Relaxed structures: Pm-3m FeNi3(111) on P63/mmc Hf2S(0001)

3 cells of FeNi3(111) on 7 of Hf2S(0001), with [11-2] along [5-4-10]; the film is strained by +3.7% and +3.7% in the plane and −4.1% along its normal. The learned potential PET-MAD placed the film on the substrate, for up to three pairs of terminations. DFT then relaxed up to 6 Å on each side of the interface, with the rest of the substrate held and the rest of the film rigid, and the same atoms of each slab alone.

The interface (18 Fe, 28 Hf, 54 Ni and 14 S atoms), relaxed in r2SCAN+rVV10:
114
Lattice="-1.6829 8.7445 0 -6.7315 -5.8296 0 0 0 35.84" pbc="T T F"
S -5.051 -2.919 7.013
S -6.734 -0.004 7.013
S -3.368 -0.004 7.013
S -5.051 2.911 7.013
S -1.685 2.911 7.013
S -3.368 5.826 7.013
S -1.685 8.741 7.013
Hf -6.731 -3.889 8.548
Hf -5.048 -0.974 8.548
Hf -1.682 -0.974 8.548
Hf -6.731 1.94 8.548
Hf -3.365 1.94 8.548
Hf -5.048 4.855 8.548
Hf -1.682 4.855 8.548
Hf -6.732 -1.944 10.957
Hf -3.366 -1.944 10.957
Hf -5.049 0.971 10.957
Hf -1.683 0.971 10.957
Hf -6.732 3.886 10.957
Hf -3.366 3.886 10.957
Hf -1.683 6.801 10.957
S -5.047 -2.907 12.701
S -6.725 0.004 12.713
S -3.359 0.002 12.718
S -0.002 0.001 12.712
S -5.037 2.906 12.71
S -1.682 2.912 12.71
S -3.359 5.831 12.707
Hf -6.713 3.896 14.437
Hf -3.363 -1.956 14.457
Hf -6.735 -1.94 14.452
Hf -5.039 0.967 14.481
Hf -1.678 0.978 14.483
Hf -3.356 3.89 14.463
Hf -1.683 6.805 14.461
Hf -6.62 -3.906 16.831
Hf -6.729 2.008 16.843
Hf -5.05 4.839 16.847
Hf -5.055 -1.05 16.871
Hf -1.7 -1.002 16.881
Hf -3.366 2.019 16.91
Hf -1.662 4.884 16.903
Ni -4.97 -3.271 18.959
Ni -6.683 -1.417 18.985
Ni -7.631 3.111 19.002
Ni -5.068 3.346 18.99
Ni -2.629 3.886 19.026
Ni -1.636 6.504 18.985
Ni -4.046 -0.906 19.124
Fe -5.815 0.949 19.108
Fe -4.072 5.949 19.116
Ni -1.634 -0.317 19.225
Fe -0.944 2.082 19.189
Ni -3.362 1.475 19.267
Ni -7.253 1.558 21.042
Fe -6.414 3.976 20.983
Ni -3.911 4.438 21.043
Fe -1.362 4.945 20.973
Ni -6.385 -2.822 21.05
Ni -3.887 -2.376 21.067
Ni -5.558 -0.436 21.071
Ni -0.483 0.589 21.133
Ni -4.76 2.036 21.118
Ni -2.228 2.542 21.147
Ni -3.009 6.878 21.093
Fe -3.034 0.058 21.16
Fe -5.27 -1.863 23.048
Ni -6.965 0.082 23.031
Ni -6.141 2.517 23.047
Ni -1.053 3.495 23.047
Ni -5.276 4.929 23.037
Ni -2.746 5.408 23.035
Ni -6.102 -4.271 23.052
Ni -2.741 -1.402 23.067
Ni -4.453 0.563 23.069
Ni -1.902 1.064 23.082
Fe -3.608 3 23.066
Fe -1.902 7.853 23.058
Ni -4.985 -3.325 25.036
Ni -6.668 -1.382 25.036
Ni -4.144 -0.896 25.036
Ni -1.62 -0.411 25.036
Fe -5.827 1.047 25.036
Ni -3.303 1.533 25.036
Fe -0.778 2.018 25.036
Ni -7.51 2.99 25.036
Ni -4.985 3.476 25.036
Ni -2.461 3.962 25.036
Fe -4.144 5.905 25.036
Ni -1.62 6.391 25.036
Ni -6.388 -2.84 26.977
Ni -3.864 -2.354 26.977
Ni -5.546 -0.411 26.977
Fe -3.022 0.075 26.977
Ni -0.498 0.561 26.977
Ni -7.229 1.533 26.977
Ni -4.705 2.018 26.977
Ni -2.181 2.504 26.977
Fe -6.388 3.962 26.977
Ni -3.864 4.447 26.977
Fe -1.339 4.933 26.977
Ni -3.022 6.876 26.977
Ni -6.107 -4.297 28.917
Fe -5.266 -1.868 28.917
Ni -2.742 -1.382 28.917
Ni -6.949 0.075 28.917
Ni -4.425 0.561 28.917
Ni -1.9 1.047 28.917
Ni -6.107 2.504 28.917
Fe -3.583 2.99 28.917
Ni -1.059 3.476 28.917
Ni -5.266 4.933 28.917
Ni -2.742 5.419 28.917
Fe -1.9 7.848 28.917

The strained slab of Pm-3m FeNi3(111) alone (18 Fe and 54 Ni atoms), relaxed in r2SCAN+rVV10:
72
Lattice="-1.6829 8.7445 0 -6.7315 -5.8296 0 0 0 23.04" pbc="T T F"
Ni -5.007 -3.325 6.617
Ni -6.707 -1.364 6.619
Ni -4.158 -0.875 6.617
Ni -1.658 -0.393 6.619
Fe -5.85 1.059 6.608
Ni -3.324 1.533 6.617
Fe -0.801 2.031 6.608
Ni -7.524 3.011 6.617
Ni -5.024 3.494 6.619
Ni -2.476 3.983 6.617
Fe -4.167 5.917 6.608
Ni -1.641 6.391 6.617
Fe -3.05 0.09 8.512
Fe -6.416 3.976 8.512
Fe -1.368 4.948 8.512
Ni -6.413 -2.826 8.551
Ni -3.888 -2.341 8.55
Ni -5.572 -0.397 8.551
Ni -0.523 0.574 8.551
Ni -7.254 1.546 8.55
Ni -4.73 2.032 8.551
Ni -2.205 2.517 8.55
Ni -3.889 4.461 8.551
Ni -3.047 6.89 8.551
Ni -6.124 -4.287 10.517
Fe -5.282 -1.858 10.52
Ni -2.759 -1.371 10.517
Ni -6.966 0.085 10.517
Ni -4.441 0.571 10.517
Ni -1.918 1.057 10.517
Ni -6.124 2.515 10.517
Fe -3.599 3 10.52
Ni -1.076 3.487 10.517
Ni -5.283 4.943 10.517
Ni -2.758 5.429 10.517
Fe -1.916 7.858 10.52
Ni -5.002 -3.315 12.49
Ni -6.685 -1.372 12.49
Ni -4.161 -0.886 12.49
Ni -1.637 -0.4 12.49
Fe -5.844 1.057 12.49
Ni -3.32 1.543 12.49
Fe -0.795 2.029 12.49
Ni -7.527 3 12.49
Ni -5.002 3.486 12.49
Ni -2.478 3.972 12.49
Fe -4.161 5.915 12.49
Ni -1.637 6.401 12.49
Ni -6.405 -2.829 14.43
Ni -3.88 -2.343 14.43
Ni -5.563 -0.4 14.43
Fe -3.039 0.086 14.43
Ni -0.515 0.571 14.43
Ni -7.246 1.543 14.43
Ni -4.722 2.029 14.43
Ni -2.198 2.515 14.43
Fe -6.405 3.972 14.43
Ni -3.88 4.458 14.43
Fe -1.356 4.944 14.43
Ni -3.039 6.887 14.43
Ni -6.124 -4.287 16.371
Fe -5.283 -1.858 16.371
Ni -2.759 -1.372 16.371
Ni -6.966 0.086 16.371
Ni -4.441 0.571 16.371
Ni -1.917 1.057 16.371
Ni -6.124 2.515 16.371
Fe -3.6 3 16.371
Ni -1.076 3.486 16.371
Ni -5.283 4.944 16.371
Ni -2.759 5.429 16.371
Fe -1.917 7.859 16.371
